Relaxed structures: amorphous SiO2/HfO2 with an oxide layer of 75% Ga and 25% B

Each slab has the added oxide between SiO2 below and HfO2 above. Learned potentials melted, quenched and relaxed it. DFT then relaxed only its middle, for up to 12 steps.

A slab (B2Ga6Hf24O108Si24), relaxed in r2SCAN:
164
Lattice="10.5 0 0 0 10.5 0 0 0 29" pbc="T T F"
O 6.786 10.088 5.443
O 9.535 0.22 5.649
O 4.285 0.281 5.637
O 1.712 0.873 5.572
O 4.627 8.132 5.703
O 7.779 2.079 6.003
O 3.583 2.873 5.995
O 4.343 5.45 5.95
O 2.183 6.984 6.018
Si 5.308 9.598 6.054
Si 8.001 0.454 6.181
Si 3.167 1.306 6.204
O 9.868 6.897 6.328
Si 0.483 0.132 6.383
Si 3.774 6.914 6.414
O 8.024 4.979 6.594
O 0.832 9.074 6.657
Si 4.42 4.039 6.778
Si 0.841 7.464 6.806
Si 7.532 3.424 6.926
O 5.934 3.531 6.985
Si 8.569 6.41 7.217
O 7.524 7.674 7.459
O 5.565 9.463 7.651
O 7.997 10.326 7.71
O 0.487 0.898 7.83
O 3.092 1.121 7.809
O 3.866 6.94 8.059
Si 7.041 9.083 8.213
O 8.294 2.97 8.278
O 3.903 4.361 8.292
O 1.005 6.893 8.33
O 9.058 6.115 8.727
Si 1.804 0.98 8.775
Si 3.947 5.738 9.165
O 7.237 8.964 9.793
Si 8.073 2.89 9.867
O 5.386 5.994 9.895
Si 0.604 7.218 9.942
O 1.934 10.221 9.864
O 1.649 2.055 10.005
O 9.888 8.343 10.107
O 2.826 5.419 10.245
Si 8.899 5.735 10.268
O 6.612 2.437 10.356
O 9.294 2.064 10.482
O 8.179 4.365 10.585
O 10.441 5.881 10.673
Si 8.403 8.453 10.811
Si 1.667 0.795 11.102
O 7.932 6.833 11.052
O 1.784 7.488 11.067
Ga 5.888 6.194 11.585
Si 2.548 6.142 11.661
O 0.268 0.548 11.881
Si 9.743 1.808 12.021
Ga 6.133 2.929 12.006
O 8.291 9.255 12.145
O 2.819 1.055 12.175
O 3.96 6.396 12.441
O 0.158 2.993 12.62
O 5.88 4.615 12.649
O 1.774 5.098 12.572
O 4.369 9.526 12.56
O 5.354 1.548 12.74
O 8.35 1.596 12.842
Si 4.096 0.602 13.032
O 6.102 7.295 13.097
Ga 7.862 10.45 13.439
Si 0.822 4.181 13.478
Si 5.341 8.657 13.519
O 10.094 5.145 13.898
Ga 4.891 5.712 14.103
O 6.282 9.796 14.169
O 3.812 0.733 14.632
O 1.724 3.716 14.766
O 4.484 8.259 14.888
O 8.88 9.953 14.867
O 8.746 7.117 14.95
O 1.112 0.722 15.103
O 3.213 6.271 15.065
Si 9.58 5.767 15.284
B 3.256 7.642 15.306
O 5.718 5.214 15.622
O 9.222 2.285 15.697
Si 8.632 8.555 15.697
Hf 2.352 1.948 15.934
O 8.548 4.627 15.897
O 2.383 8.422 15.907
Hf 4.901 10.15 16.127
Ga 2.076 5.242 16.304
O 0.354 6.041 16.263
Hf 10.14 0.573 16.387
O 6.24 0.936 16.434
B 8.743 3.307 16.37
O 7.193 8.645 16.441
O 9.963 8.739 16.588
O 3.435 0.637 17.191
O 2.611 3.743 17.227
O 0.867 2.036 17.278
Hf 6.564 4.886 17.379
O 8.165 3.237 17.643
Hf 1.13 8.192 17.602
O 2.463 6.532 17.674
O 8.588 0.357 17.82
O 7.962 6.462 17.816
O 4.88 9.006 17.848
O 5.65 3.341 18.061
Hf 6.667 1.647 18.224
Hf 6.64 8.006 18.239
O 0.716 10.094 18.242
O 5.417 6.32 18.482
Hf 1.555 3.14 18.969
O 10.368 4.512 19.096
O 0.129 7.534 19.125
Hf 3.644 10.409 19.186
O 5.412 0.624 19.311
Hf 3.549 6.502 19.297
Hf 9.232 6.232 19.387
Hf 9.639 0.123 19.459
O 10.427 1.904 19.608
Ga 9.002 3.228 19.572
O 2.811 8.431 19.608
O 2.544 1.506 19.758
O 7.81 4.757 19.844
O 2.556 4.86 19.818
O 7.812 8.384 19.756
O 7.936 1.574 19.872
O 3.799 3.17 21.467
O 9.05 3.166 21.463
O 3.799 6.669 21.466
O 9.048 6.665 21.464
O 3.799 10.167 21.466
O 9.048 10.165 21.464
O 1.271 3.166 21.662
O 6.521 3.165 21.661
O 1.271 6.668 21.661
O 6.52 6.665 21.659
O 1.271 10.168 21.661
O 6.52 10.166 21.659
Hf 7.633 1.416 21.946
Hf 2.384 4.919 21.95
Hf 7.634 4.916 21.946
Hf 2.385 8.418 21.949
Hf 7.633 8.416 21.947
Hf 2.383 1.417 21.95
Hf 10.296 3.165 23.05
Hf 5.047 6.665 23.05
Hf 10.296 6.665 23.049
Hf 5.048 3.166 23.051
Hf 5.047 10.165 23.051
Hf 10.297 10.165 23.05
O 3.75 1.419 23.424
O 8.999 1.419 23.421
O 3.75 4.922 23.426
O 9 4.917 23.422
O 3.75 8.419 23.425
O 8.999 8.417 23.422
O 0.942 1.415 23.474
O 6.192 1.416 23.472
O 0.94 4.916 23.472
O 6.192 4.915 23.472
O 0.942 8.416 23.474
O 6.193 8.415 23.47

A slab (B2Ga6Hf24O108Si24), relaxed in r2SCAN:
164
Lattice="10.5 0 0 0 10.5 0 0 0 28" pbc="T T F"
O 10.209 9.089 5.017
O 7.659 10.104 5.007
O 9.969 1.146 5.104
O 5.818 1.536 5.122
O 5.078 9.391 5.082
O 4.571 6.675 5.198
O 2.568 8.235 5.217
O 1.618 2.688 5.367
Si 9.177 10.267 5.537
Si 6.171 0 5.583
O 4.926 4.071 5.569
O 2.42 5.132 5.609
Si 4.148 8.184 5.671
Si 1.2 8.951 5.731
O 1.77 10.483 5.743
O 7.561 3.459 5.757
Si 0.911 1.338 5.873
Si 6.017 2.934 5.961
Si 4.015 5.354 5.986
Si 1.333 4.062 6.202
O 10.188 4.301 6.209
Si 8.727 3.839 6.846
O 0.701 8.116 7.035
O 6.209 0.022 7.213
O 9.097 10.41 7.178
O 4.386 8.223 7.294
O 0.667 1.459 7.473
O 5.759 2.565 7.532
O 4.184 5.686 7.595
O 1.819 3.884 7.724
O 8.077 5.046 7.707
O 8.884 2.545 7.819
Si 9.695 1.157 8.063
Si 5.887 1.155 8.323
Si 4.749 7.035 8.354
O 6.361 6.863 8.565
Si 0.97 7.788 8.57
O 1.057 6.186 8.838
Si 7.547 5.854 9.014
O 2.271 8.621 9.002
O 4.524 0.803 9.102
Si 1.309 4.595 9.126
O 7.158 1.092 9.313
O 10.303 8.529 9.427
O 9.977 0.746 9.566
O 10.312 4.08 9.724
O 4.21 7.313 9.845
O 8.41 6.803 9.997
O 2.482 4.22 10.136
O 7.552 4.438 10.148
Si 10.085 9.857 10.327
O 5.088 3.539 10.409
Si 3.054 8.334 10.404
Si 4.258 0.663 10.706
Si 9.085 3.778 10.727
O 8.507 9.508 10.793
Si 3.547 3.422 11.049
O 3.637 9.705 10.986
Ga 7.324 0.739 11.09
O 3.195 1.842 11.083
O 8.665 2.285 11.198
Si 8.364 7.898 11.223
Si 6.188 4.25 11.332
O 5.876 5.808 11.459
O 2.079 7.68 11.473
O 5.593 0.793 11.578
O 0.477 10.046 11.613
O 6.914 8.044 11.916
O 9.2 4.413 12.232
O 9.619 7.491 12.187
O 1.263 5.24 12.442
O 3.779 4.069 12.487
Ga 0.915 8.565 12.541
Si 5.985 6.929 12.625
O 6.709 3.621 12.72
O 7.839 0.691 13.015
Ga 10.198 5.832 13.016
O 4.49 7.327 13.071
Hf 8.752 2.535 13.352
Ga 2.556 4.817 13.588
O 6.794 6.351 13.884
O 10.479 2.199 14.009
B 7.352 0.084 14.184
O 6.151 9.92 14.192
B 3.908 7.309 14.326
O 1.012 8.522 14.278
O 2.889 6.443 14.644
Hf 6.49 4.606 14.701
O 10.173 6.004 14.79
O 8.043 3.293 15.057
O 2.232 3.766 15.085
O 4.665 4.485 15.123
O 8.104 0.259 15.296
O 4.407 8.13 15.29
Si 5.121 9.591 15.408
Ga 0.842 2.704 15.498
O 3.963 0.172 15.591
Hf 0.941 7.171 15.732
O 6.905 5.008 16.637
Hf 3.393 4.621 16.664
O 1.431 1.44 16.77
O 6.059 9.418 16.782
Ga 2.664 0.059 16.89
O 10.277 3.442 16.854
O 1.687 5.63 16.998
O 1.717 8.976 16.993
O 6.575 1.968 17.094
Hf 8.248 3.47 17.192
Hf 7.791 0.212 17.278
O 10.18 7.236 17.307
O 4.507 5.935 17.715
O 3.82 3.056 17.782
O 9.073 9.529 18.047
O 8.93 1.727 18.131
O 3.974 0.116 18.328
O 8.782 4.942 18.425
Hf 0.39 2.013 18.506
Hf 0.224 5.533 18.464
Hf 6.226 5.579 18.458
Hf 0.355 8.849 18.512
Hf 5.225 1.993 18.55
Hf 5.292 9.11 18.681
O 6.512 0.127 19.058
O 1.164 0.23 19.086
O 6.459 3.64 19.071
O 1.187 3.751 19.103
O 6.501 7.463 19.062
O 1.241 7.169 19.226
O 0.066 1.991 20.737
O 5.316 1.993 20.741
O 0.071 5.494 20.74
O 5.319 5.492 20.74
O 0.069 8.996 20.74
O 5.319 8.995 20.741
O 2.594 1.993 20.939
O 7.845 1.992 20.936
O 2.598 5.491 20.938
O 7.847 5.492 20.935
O 2.597 8.993 20.938
O 7.846 8.993 20.944
Hf 1.484 0.242 21.223
Hf 6.734 0.242 21.226
Hf 1.484 3.743 21.224
Hf 6.733 3.742 21.223
Hf 1.486 7.242 21.223
Hf 6.735 7.242 21.225
Hf 4.069 1.992 22.328
Hf 9.321 1.991 22.324
Hf 4.072 5.491 22.327
Hf 9.32 5.491 22.325
Hf 4.071 8.993 22.326
Hf 9.323 8.991 22.328
O 0.119 0.243 22.697
O 5.367 0.244 22.699
O 0.116 3.742 22.695
O 5.367 3.741 22.697
O 8.175 3.742 22.748
O 0.118 7.244 22.696
O 2.927 7.243 22.749
O 5.368 7.241 22.698
O 2.926 0.243 22.75
O 8.177 0.244 22.752
O 2.925 3.743 22.752
O 8.177 7.24 22.751

A slab (B2Ga6Hf24O108Si24), relaxed in r2SCAN:
164
Lattice="10.5 0 0 0 10.5 0 0 0 29" pbc="T T F"
O 7.376 3.233 5.179
O 6.539 0.26 5.587
Si 7.037 1.801 5.964
O 9.09 5.178 6.079
O 6.461 5.6 6.133
Si 7.638 4.477 6.22
O 8.537 1.467 6.492
O 10.352 9.984 6.548
O 4.227 7.091 6.593
O 5.668 2.308 6.704
O 6.605 8.215 6.651
O 0.634 2.072 6.772
O 10.481 7.232 6.807
Si 6.073 9.755 6.803
O 4.453 9.65 6.94
Si 5.798 6.813 6.962
Si 9.944 0.983 7.078
O 2.06 8.692 7.074
O 3.15 3.108 7.169
O 0.946 4.693 7.181
Si 10.15 5.696 7.204
Si 0.469 8.68 7.324
Si 3.575 8.362 7.41
Si 1.544 3.213 7.51
O 7.687 3.846 7.718
Si 4.573 2.698 7.83
O 6.627 10.364 8.219
O 5.784 6.479 8.569
O 9.738 0.863 8.679
O 5.279 3.87 8.744
O 9.519 5.755 8.698
O 4.537 1.378 8.786
O 0.088 8.867 8.906
O 3.736 7.984 8.999
O 1.504 2.949 9.098
Si 6.876 3.673 9.102
Si 5.978 0.838 9.351
O 6.98 2.107 9.451
Si 9.965 10.131 9.726
O 6.31 8.696 9.848
Si 6.184 7.127 9.981
O 7.713 4.402 10.238
Si 8.784 5.644 10.167
O 7.695 6.814 10.437
O 8.589 9.866 10.508
Si 3.554 7.804 10.603
Si 1.838 2.727 10.658
O 6.07 0.336 10.887
O 2.639 1.335 10.864
O 0.592 10.301 10.852
O 4.922 6.973 11.015
Si 7.081 9.555 10.97
O 3.196 9.315 11.105
O 0.398 2.726 11.354
O 9.778 5.633 11.405
O 2.419 6.901 11.361
Si 2.074 10.44 11.431
O 2.849 3.773 11.496
O 7.021 8.861 12.399
Si 2.195 6.894 12.978
O 1.792 10.445 13.047
Ga 0.107 2.846 13.082
Si 3.017 3.92 13.095
Ga 9.776 6.073 13.168
O 0.696 7.188 13.405
O 3.843 0.912 13.514
O 9.347 1.672 13.644
O 2.619 5.408 13.64
O 3.304 7.878 13.642
O 4.586 3.683 13.717
O 6.66 1.031 13.816
B 2.801 0.15 13.929
O 1.927 2.991 13.898
O 10.326 4.449 13.933
Ga 6.695 9.544 13.974
O 8.26 6.461 14.12
O 7.437 3.496 14.198
Ga 5.06 1.897 14.257
Si 7.951 1.987 14.3
O 8.262 9.54 14.93
Ga 6.021 4.301 14.973
Si 3.749 8.603 15.022
O 5.324 8.974 14.993
O 2.859 9.982 15.135
B 7.806 6.553 15.347
Hf 1.087 4.334 15.555
O 6.582 5.849 15.762
O 8.002 1.469 15.933
O 5.538 2.658 15.946
O 0.225 5.97 16.211
O 10.401 2.975 16.309
O 3.368 7.666 16.277
Si 8.334 10.339 16.264
O 8.203 7.299 16.45
O 2.628 3.378 16.628
O 9.573 10.426 17.301
O 7.198 10.146 17.441
Hf 6.438 1.641 17.544
O 4.675 0.542 17.681
Hf 10.146 1.888 17.841
O 4.884 5.608 17.796
O 8.454 5.299 17.883
Hf 6.77 6.655 17.89
Hf 10.042 6.736 17.892
O 1.5 1.006 17.997
Hf 3.225 2.112 17.966
Hf 3.36 7.001 18.108
O 1.563 5.993 18.281
O 8.139 2.428 18.491
O 5.366 8.037 18.532
O 5.266 2.799 18.654
O 0.161 8.531 18.723
O 8.134 7.843 18.93
O 2.981 8.727 19.076
O 0.002 3.343 19.208
Hf 8.464 9.731 19.21
Hf 4.798 9.816 19.301
O 2.895 3.487 19.388
Hf 1.393 9.952 19.362
Hf 8.616 4.224 19.466
Hf 4.759 4.523 19.471
Ga 1.389 4.62 19.551
O 6.67 0.235 19.79
O 10.078 0.472 19.839
O 6.692 5.411 19.758
O 3.219 0.604 19.892
O 10.08 5.728 19.858
O 3.386 5.949 19.967
O 1.428 4.562 21.511
O 4.922 4.562 21.509
O 8.425 4.567 21.505
O 1.423 9.813 21.507
O 4.931 9.814 21.506
O 8.422 9.815 21.508
O 1.424 1.838 21.707
O 4.928 1.838 21.701
O 8.426 1.843 21.692
O 1.428 7.088 21.703
O 4.925 7.09 21.699
O 8.425 7.09 21.7
Hf 3.175 0.725 21.99
Hf 6.678 0.722 21.99
Hf 10.173 0.725 21.991
Hf 3.176 5.973 21.995
Hf 6.674 5.974 21.99
Hf 10.175 5.976 21.99
Hf 1.425 3.311 23.095
Hf 4.927 3.307 23.092
Hf 8.425 3.309 23.087
Hf 1.425 8.559 23.091
Hf 4.927 8.559 23.09
Hf 8.424 8.56 23.091
O 3.177 2.16 23.518
O 6.68 2.158 23.515
O 10.17 2.161 23.518
O 3.175 4.601 23.469
O 6.674 4.6 23.46
O 10.174 4.603 23.462
O 3.177 7.411 23.518
O 6.674 7.409 23.517
O 10.175 7.411 23.516
O 3.175 9.852 23.459
O 6.675 9.851 23.466
O 10.17 9.852 23.463

A slab (B2Ga6Hf24O108Si24), relaxed in r2SCAN:
164
Lattice="10.5 0 0 0 10.5 0 0 0 29" pbc="T T F"
O 6.931 1.698 5.335
O 6.355 4.455 5.565
O 7.755 9.486 5.559
O 8.863 3.273 5.684
O 6.727 7.056 5.834
O 9.401 7.14 5.922
Si 7.271 3.165 5.979
Si 6.895 0.259 6.137
O 5.298 10.439 6.139
O 0.881 2.665 6.172
O 4.234 6.1 6.249
Si 8.002 7.991 6.221
Si 5.842 5.8 6.38
O 1.516 6.285 6.388
O 3.029 1.208 6.757
Si 10.006 3.238 6.821
O 3.01 3.944 6.779
Si 10.464 6.344 6.928
Si 2.876 5.554 6.973
Si 2.219 2.569 7.091
Si 4.367 0.51 7.342
O 10.113 4.796 7.267
O 7.133 3.147 7.592
O 7.339 0.576 7.695
O 8.03 8.326 7.806
O 6.109 5.636 7.967
O 9.803 2.257 8.14
O 5.075 1.674 8.245
O 4.183 9.731 8.305
O 10.271 7.116 8.352
Si 6.678 1.872 8.462
O 2.779 5.827 8.573
O 1.797 2.549 8.671
Si 8.895 7.682 9.01
Si 6.396 6.436 9.349
O 5.742 7.924 9.339
Si 0.382 2.255 9.37
O 7.995 6.475 9.577
Si 4.389 8.778 9.594
O 6.992 2.107 10.027
Si 2.639 6.201 10.102
O 3.261 7.709 10.076
O 9.157 8.71 10.238
O 0.588 0.91 10.259
O 10.465 3.458 10.36
O 5.881 5.679 10.648
O 1.164 6.297 10.759
O 4.428 9.835 10.813
O 3.419 4.979 10.871
Si 6.96 2.591 11.592
Si 4.859 4.946 11.633
Si 0.806 0.678 11.873
O 8.361 3.348 11.94
Si 9.986 3.408 11.904
O 5.622 3.514 11.909
Si 9.229 8.83 11.868
O 2.371 0.266 12.25
Si 0.55 6.271 12.272
Si 3.76 9.843 12.291
O 10.294 9.987 12.281
O 9.888 7.418 12.415
O 7.732 9.246 12.447
O 7.004 1.289 12.536
O 0.272 2.097 12.547
O 10.417 4.8 12.62
O 3.432 8.349 12.792
O 4.516 5.852 12.941
O 5.048 10.299 13.188
Si 6.72 10.344 13.205
O 1.827 6.437 13.27
Si 3.384 6.9 13.5
O 7.029 10.235 14.786
O 3.722 7.027 15.065
O 2.976 3.008 15.173
O 2.561 10.402 15.425
Ga 3.481 1.369 15.668
O 1.65 4.929 15.734
O 9.573 6.574 15.693
B 1.932 3.553 15.81
O 9.906 9.796 15.978
O 5.092 1.483 16.436
Hf 10.064 4.828 16.435
Ga 2.733 6.25 16.367
Ga 10.239 8.084 16.372
O 0.961 2.917 16.54
O 8.534 3.686 16.643
O 1.594 7.758 16.633
Ga 2.978 9.124 16.583
Hf 6.424 10.446 16.622
O 4.843 9.058 16.796
B 9.686 0.212 16.95
O 8.456 0.83 17.053
O 0.104 0.491 17.991
O 3.636 6.244 17.966
O 3.104 3.613 18.194
O 6.331 3.72 18.226
O 10.413 5.607 18.16
O 6.947 9.087 18.176
O 3.079 1.04 18.271
Hf 8.096 2.626 18.255
O 9.978 8.261 18.315
O 6.451 1.164 18.401
O 6.743 6.62 18.451
Hf 5.053 7.81 18.515
O 2.915 8.738 18.486
Hf 1.426 2.409 18.587
Hf 4.772 2.467 18.637
O 10.035 3.006 18.788
Ga 8.255 7.722 18.994
Ga 1.256 7.837 18.975
Hf 3.14 5.102 19.741
Hf 6.529 5.081 19.801
Hf 10.062 4.761 19.929
O 4.955 9.256 19.916
Hf 3.074 10.306 19.885
Hf 10.07 10.306 19.891
Hf 6.736 10.358 19.912
O 8.16 3.929 19.957
O 1.47 3.914 20.058
O 4.781 3.957 20.128
O 8.417 1.186 20.185
O 1.484 6.478 20.178
O 4.809 6.535 20.242
O 1.241 9.228 20.224
O 8.396 9.155 20.228
O 1.352 1.205 20.281
O 4.777 1.253 20.307
O 8.527 6.397 20.286
O 3.126 0.102 21.955
O 6.629 0.103 21.954
O 10.124 0.097 21.952
O 10.13 5.346 21.951
O 3.121 5.351 21.953
O 6.627 5.354 21.95
O 3.127 2.628 22.143
O 6.626 2.629 22.141
O 10.126 2.622 22.147
O 3.127 7.878 22.144
O 6.626 7.879 22.142
O 10.128 7.874 22.144
Hf 1.377 1.509 22.436
Hf 4.876 1.512 22.436
Hf 8.375 1.51 22.437
Hf 1.376 6.757 22.437
Hf 4.875 6.763 22.433
Hf 8.375 6.761 22.431
Hf 3.126 4.095 23.535
Hf 6.626 4.096 23.532
Hf 10.126 4.094 23.535
Hf 3.127 9.345 23.536
Hf 6.627 9.346 23.535
Hf 10.126 9.343 23.535
O 1.374 0.134 23.907
O 4.877 0.137 23.907
O 8.377 0.136 23.911
O 1.374 5.385 23.912
O 4.875 5.387 23.903
O 8.376 5.388 23.903
O 1.378 2.944 23.962
O 4.877 2.946 23.961
O 8.373 2.947 23.962
O 1.377 8.194 23.963
O 4.877 8.195 23.963
O 8.375 8.195 23.958

A slab (B2Ga6Hf24O108Si24), relaxed in r2SCAN:
164
Lattice="10.5 0 0 0 10.5 0 0 0 29" pbc="T T F"
O 0.493 5.216 5.312
O 2.573 7.153 5.5
O 10.473 7.84 5.755
O 10.097 2.412 5.915
Si 1.056 6.641 5.937
O 5.292 7.533 6.019
O 3.752 9.564 6.052
O 7.954 8.522 6.165
Si 0.107 3.94 6.304
O 7.368 5.939 6.379
Si 3.743 7.962 6.352
O 5.491 1.182 6.518
Si 6.806 7.455 6.635
O 10.063 10.273 6.642
Si 9.496 8.738 6.707
O 2.925 1.389 6.791
Si 4.159 0.345 6.944
Si 9.605 1.288 7.024
O 1.523 3.655 7.008
O 8.011 1.134 7.052
O 6.892 3.44 7.172
O 9.396 4.462 7.241
Si 6.64 1.864 7.449
Si 7.82 4.749 7.405
O 1.114 6.364 7.529
Si 2.595 2.684 7.681
O 3.295 7.754 7.916
O 3.906 3.559 8
O 6.683 7.696 8.247
O 9.544 8.254 8.268
O 10.08 1.79 8.518
O 5.128 5.672 8.468
O 4.412 10.347 8.48
Si 2.109 6.927 8.661
O 7.615 5.301 8.923
O 6.284 1.548 9.015
O 2.072 2.208 9.117
Si 4.027 4.717 9.121
Si 6.416 6.373 9.131
O 2.722 5.619 9.328
Si 8.433 8.742 9.422
O 7.2 9.746 9.514
Si 5.668 0.148 9.559
Si 0.584 2.363 9.665
O 1.266 7.735 9.782
O 0.292 3.93 9.952
O 4.338 4.036 10.525
O 6.292 6.771 10.666
O 9.231 8.335 10.715
O 5.056 0.091 11.015
O 0.631 1.525 11.014
Si 0.223 7.623 11.049
Si 0.534 4.627 11.421
O 10.339 6.088 11.352
O 2.083 4.857 11.798
Si 3.649 4.372 11.996
Si 5.611 6.883 12.211
O 4.973 8.352 12.204
O 0.817 8.418 12.282
O 10.328 3.589 12.449
O 4.481 5.735 12.375
O 2.826 9.641 12.367
Si 4.451 9.863 12.404
O 9.276 1.075 12.543
Si 0.105 1.963 12.488
O 3.621 3.022 12.83
B 2.082 8.586 12.86
O 6.71 6.885 13.358
O 7.635 9.58 13.373
O 4.877 0.173 13.704
Si 8.367 0.453 13.73
O 1.113 1.674 13.707
O 2.506 7.753 13.828
O 7.276 1.716 13.88
Ga 2.563 2.708 14.394
Ga 5.55 1.556 14.701
O 2.621 4.571 14.839
O 7.771 4.814 14.828
Hf 7.364 8.173 14.788
O 5.394 4.835 14.941
Ga 2.232 6.367 14.94
O 9.309 0.213 15.018
Ga 8.022 3.071 15.104
B 6.592 5.376 15.2
O 9.222 7.929 15.338
O 4.137 2.444 15.422
Ga 0.05 1.366 15.646
O 9.653 2.922 15.739
O 0.567 6.081 15.812
O 1.731 2.035 16.108
Ga 4.086 4.296 16.059
O 6.681 6.5 16.068
O 6.646 9.46 16.109
O 6.645 2.28 16.152
Si 9.947 7.056 16.44
O 3.09 6.598 16.581
O 8.88 6.441 17.53
O 0.092 0.938 17.677
O 2.862 4.146 17.655
O 5.367 4.381 17.736
O 0.406 7.714 17.67
Hf 1.692 5.985 17.828
O 5.195 0.775 17.913
Hf 1.321 2.614 17.968
O 0.361 4.375 17.978
Hf 6.619 9.732 18.024
Hf 6.486 2.5 18.085
Hf 6.869 5.951 18.134
O 5.869 7.788 18.211
O 7.826 3.987 18.413
O 7.713 1.065 18.708
O 8.442 9.207 18.694
O 3.105 9.357 19.079
Hf 9.571 0.528 19.293
O 2.779 2.221 19.317
Hf 4.098 4.301 19.375
Hf 9.465 4.499 19.425
O 3.014 6.162 19.361
Hf 9.594 7.701 19.356
Hf 4.272 7.801 19.439
Hf 3.968 0.585 19.458
O 10.397 2.518 19.774
O 5.359 2.634 19.847
O 8.171 6.192 19.77
O 5.474 5.853 19.851
O 0.323 6.06 19.857
O 0.153 9.446 19.946
O 5.517 9.589 19.929
O 4.283 0.765 21.524
O 9.533 0.762 21.52
O 4.283 4.269 21.526
O 9.534 4.263 21.516
O 4.282 7.765 21.526
O 9.532 7.763 21.517
O 1.563 0.762 21.723
O 6.812 0.761 21.71
O 1.564 4.26 21.72
O 6.813 4.261 21.711
O 1.563 7.763 21.721
O 6.809 7.759 21.718
Hf 0.45 2.511 22.005
Hf 5.698 2.511 22.001
Hf 0.451 6.011 22.002
Hf 5.696 6.009 22.009
Hf 0.449 9.511 22.005
Hf 5.698 9.511 22.003
Hf 3.037 0.761 23.111
Hf 8.284 0.759 23.102
Hf 3.035 4.261 23.112
Hf 8.286 4.259 23.101
Hf 3.035 7.762 23.113
Hf 8.287 7.758 23.102
O 1.89 2.512 23.537
O 4.333 2.515 23.478
O 7.139 2.509 23.525
O 9.581 2.514 23.476
O 1.89 6.012 23.532
O 4.332 6.012 23.488
O 7.14 6.007 23.53
O 9.582 6.009 23.473
O 1.891 9.512 23.536
O 4.335 9.514 23.482
O 7.141 9.512 23.525
O 9.582 9.508 23.476

A slab (B2Ga6Hf24O108Si24), relaxed in r2SCAN:
164
Lattice="10.5 0 0 0 10.5 0 0 0 29" pbc="T T F"
O 1.396 0.926 5.461
O 4.021 1.155 5.503
O 2.792 8.955 5.508
O 6.609 2.054 5.657
O 0.823 3.657 5.767
Si 2.76 0.124 5.921
O 9.337 1.757 5.909
O 4.731 3.863 6.031
O 4.261 6.503 5.958
Si 0.438 2.083 6.151
Si 5.057 2.26 6.189
Si 2.963 7.455 6.339
O 1.676 6.366 6.356
O 9.622 5.495 6.568
Si 7.914 2.068 6.662
Si 0.707 5.04 6.705
Si 5.08 5.308 6.756
O 6.716 5.609 6.769
Si 8.201 5.135 7.338
O 8.079 3.522 7.366
O 2.84 0.066 7.541
O 0.707 1.94 7.733
O 5.08 1.998 7.802
O 3.342 8.028 7.816
O 7.493 1.018 7.852
O 5.368 9.921 8.115
O 1.086 4.467 8.217
O 4.499 5.243 8.286
Si 3.788 9.513 8.309
Si 6.01 0.874 8.531
O 8.447 5.785 8.795
Si 0.792 3.009 8.936
O 9.901 3.145 9.752
O 8.402 8.574 9.78
Si 4.096 5.299 9.865
O 3.518 9.362 9.923
O 1.737 2.243 10.028
Si 8.316 6.939 9.966
O 6.017 1.21 10.067
O 3.402 6.729 10.157
O 8.713 0.857 10.272
O 2.923 4.311 10.323
O 6.866 6.431 10.461
Si 8.83 2.441 10.744
O 7.601 3.543 10.657
O 0.101 9.508 10.841
Si 8.997 9.81 10.75
O 5.24 4.683 10.861
Si 3.454 8.109 10.965
Si 2.71 2.939 11.119
Si 6.803 4.911 11.136
O 9.356 6.572 11.177
Si 5.38 1.237 11.543
O 3.963 2.015 11.466
O 5.267 10.191 11.932
O 4.684 7.778 11.977
O 2.218 8.458 12.025
Si 0.963 9.548 12.21
O 9.368 2.304 12.31
O 8.495 9.708 12.267
O 1.508 0.545 12.466
O 1.894 3.316 12.531
O 6.393 1.879 12.581
O 7.469 5.265 12.58
Si 8.987 5.92 12.626
Si 5.285 8.934 12.922
Ga 0.604 1.996 12.964
O 9.947 4.704 13.021
O 0.334 9.043 13.633
O 6.62 8.597 13.699
O 9.017 7.024 13.817
Ga 8.986 3.464 14.023
Ga 2.171 4.601 14.021
O 4.079 9.328 13.972
Hf 8.488 9.034 14.133
O 3.937 4.773 14.268
O 1.294 6.261 14.272
Ga 6.405 1.648 14.37
O 7.202 3.287 14.554
Hf 2.252 8.162 14.599
O 10.39 2.283 14.679
O 7.802 0.474 15.125
O 4.872 1.089 15.168
O 3.683 7.116 15.337
O 1.714 3.584 15.44
O 6.017 5.957 15.387
O 9.052 4.737 15.531
Si 4.428 5.695 15.522
Si 4.373 10.077 15.455
Hf 10.237 6.55 15.618
B 0.688 2.823 15.78
Ga 7.167 4.688 15.774
O 2.811 9.789 15.911
O 9.087 8.294 15.998
O 1.152 7.924 16.239
O 5.538 9.227 16.154
B 7.88 0.97 16.47
O 8.105 2.249 16.761
O 4.096 5.124 17.02
O 0.292 2.628 17.066
O 0.054 5.5 17.361
O 7.657 0.051 17.511
O 7.475 4.819 17.597
O 0.467 10.403 17.575
Hf 9.233 3.748 17.791
Hf 2.103 9.061 17.868
Hf 9.333 9.163 17.945
Hf 5.957 8.975 18.064
O 4.012 9.924 18.087
O 7.78 7.916 18.459
O 2.555 7.21 18.6
O 5.416 7.166 18.661
O 0.185 8.039 18.777
O 2.474 2.034 18.941
Hf 3.954 5.716 18.895
O 5.961 1.961 18.97
Hf 0.686 1.219 19.118
Hf 4.223 1.08 19.229
O 9.257 2.32 19.218
Hf 7.227 6.076 19.16
Hf 0.714 6.176 19.15
Ga 7.638 1.196 19.373
O 9.233 5.128 19.527
O 2.206 4.881 19.622
O 9.133 10.281 19.629
O 5.685 4.881 19.673
O 1.988 10.097 19.65
O 5.869 10.058 19.714
O 0.475 0.867 21.271
O 3.985 0.867 21.273
O 7.475 0.867 21.274
O 0.48 6.118 21.271
O 3.983 6.116 21.272
O 7.477 6.117 21.272
O 0.48 3.587 21.46
O 3.982 3.586 21.462
O 7.484 3.587 21.464
O 0.475 8.838 21.474
O 3.979 8.837 21.471
O 7.473 8.836 21.473
Hf 2.231 4.701 21.749
Hf 5.732 4.704 21.749
Hf 9.231 4.702 21.75
Hf 2.227 9.949 21.756
Hf 5.727 9.954 21.761
Hf 9.224 9.95 21.758
Hf 0.478 2.114 22.854
Hf 3.979 2.115 22.856
Hf 7.479 2.116 22.858
Hf 0.476 7.361 22.861
Hf 3.978 7.362 22.86
Hf 7.474 7.361 22.862
O 2.228 0.815 23.227
O 5.728 0.819 23.237
O 9.225 0.816 23.23
O 2.227 6.062 23.227
O 5.728 6.064 23.231
O 9.228 6.064 23.229
O 2.228 3.257 23.274
O 5.73 3.261 23.275
O 9.232 3.259 23.28
O 2.227 8.504 23.283
O 5.724 8.508 23.29
O 9.223 8.505 23.285
